Relaxed structures from a DFT study of atomic O adsorbed on Mo(110)

They can include metastable forms and reference structures, such as a clean host or a free molecule. Learned potentials proposed many of the starting structures, and made any amorphous part.

A slab (Mo64O), relaxed in rev-vdW-DF2 with the first 32 atoms held:
65
Lattice="10.9074 0 0 -3.6358 10.2836 0 0 0 22.5" pbc="T T F"
Mo 0 0 6
Mo 2.727 0 6
Mo 5.454 0 6
Mo 8.181 0 6
Mo -0.909 2.571 6
Mo 1.818 2.571 6
Mo 4.545 2.571 6
Mo 7.272 2.571 6
Mo -1.818 5.142 6
Mo 0.909 5.142 6
Mo 3.636 5.142 6
Mo 6.363 5.142 6
Mo -2.727 7.713 6
Mo 0 7.713 6
Mo 2.727 7.713 6
Mo 5.454 7.713 6
Mo 0.909 1.285 8.226
Mo 3.636 1.285 8.226
Mo 6.363 1.285 8.226
Mo 9.089 1.285 8.226
Mo 0 3.856 8.226
Mo 2.727 3.856 8.226
Mo 5.454 3.856 8.226
Mo 8.181 3.856 8.226
Mo -0.909 6.427 8.226
Mo 1.818 6.427 8.226
Mo 4.545 6.427 8.226
Mo 7.272 6.427 8.226
Mo -1.818 8.998 8.226
Mo 0.909 8.998 8.226
Mo 3.636 8.998 8.226
Mo 6.363 8.998 8.226
Mo -0.903 2.558 10.446
Mo 2.742 7.711 10.446
Mo 8.175 7.717 10.448
Mo 2.726 -0.001 10.463
Mo 8.181 0 10.468
Mo 1.811 2.567 10.473
Mo 4.545 2.571 10.452
Mo 7.275 2.571 10.464
Mo -1.812 5.136 10.474
Mo 0.911 5.14 10.482
Mo 3.637 5.15 10.473
Mo 6.363 5.143 10.463
Mo 0.008 7.71 10.474
Mo 5.456 7.714 10.462
Mo 1.819 10.281 10.464
Mo 7.271 10.281 10.462
Mo 0.898 1.319 12.602
Mo 3.642 1.27 12.616
Mo 6.364 1.284 12.589
Mo 9.114 1.293 12.602
Mo 2.845 3.773 12.586
Mo 8.182 3.839 12.579
Mo 5.471 3.856 12.616
Mo 4.51 6.426 12.602
Mo 7.276 6.426 12.6
Mo -0.99 6.484 12.625
Mo -1.815 8.995 12.6
Mo 0.925 9.002 12.579
Mo 3.637 8.972 12.602
Mo 6.37 8.993 12.595
Mo 0.018 3.86 12.68
Mo 1.82 6.409 12.68
O 0.395 5.505 13.813

A slab (Mo64O), relaxed in rev-vdW-DF2 with the first 32 atoms held:
65
Lattice="10.9074 0 0 -3.6358 10.2836 0 0 0 22.5" pbc="T T F"
Mo 0 0 6
Mo 2.727 0 6
Mo 5.454 0 6
Mo 8.181 0 6
Mo -0.909 2.571 6
Mo 1.818 2.571 6
Mo 4.545 2.571 6
Mo 7.272 2.571 6
Mo -1.818 5.142 6
Mo 0.909 5.142 6
Mo 3.636 5.142 6
Mo 6.363 5.142 6
Mo -2.727 7.713 6
Mo 0 7.713 6
Mo 2.727 7.713 6
Mo 5.454 7.713 6
Mo 0.909 1.285 8.226
Mo 3.636 1.285 8.226
Mo 6.363 1.285 8.226
Mo 9.089 1.285 8.226
Mo 0 3.856 8.226
Mo 2.727 3.856 8.226
Mo 5.454 3.856 8.226
Mo 8.181 3.856 8.226
Mo -0.909 6.427 8.226
Mo 1.818 6.427 8.226
Mo 4.545 6.427 8.226
Mo 7.272 6.427 8.226
Mo -1.818 8.998 8.226
Mo 0.909 8.998 8.226
Mo 3.636 8.998 8.226
Mo 6.363 8.998 8.226
Mo 4.55 2.578 10.437
Mo -0.914 10.277 10.437
Mo 5.419 0.024 10.488
Mo 8.177 0.001 10.459
Mo 10.898 0.005 10.464
Mo 1.852 2.547 10.489
Mo -0.905 2.57 10.459
Mo 7.281 2.566 10.464
Mo -1.816 5.14 10.462
Mo 0.911 5.138 10.459
Mo 3.628 5.149 10.464
Mo 6.364 5.144 10.469
Mo 0.008 7.706 10.464
Mo 2.724 7.716 10.459
Mo 5.452 7.714 10.462
Mo 8.179 7.711 10.469
Mo 0.891 1.282 12.587
Mo 6.38 1.289 12.587
Mo 9.09 1.286 12.598
Mo -0.02 3.871 12.593
Mo 2.724 3.874 12.587
Mo 5.452 3.854 12.56
Mo 8.191 3.85 12.602
Mo -0.9 6.42 12.602
Mo 1.818 6.427 12.598
Mo 4.536 6.435 12.602
Mo 7.271 6.427 12.591
Mo -1.816 9 12.56
Mo 0.912 8.981 12.587
Mo 3.656 8.984 12.593
Mo 6.353 9.004 12.602
Mo 3.636 1.286 13.046
O 3.634 1.287 14.759
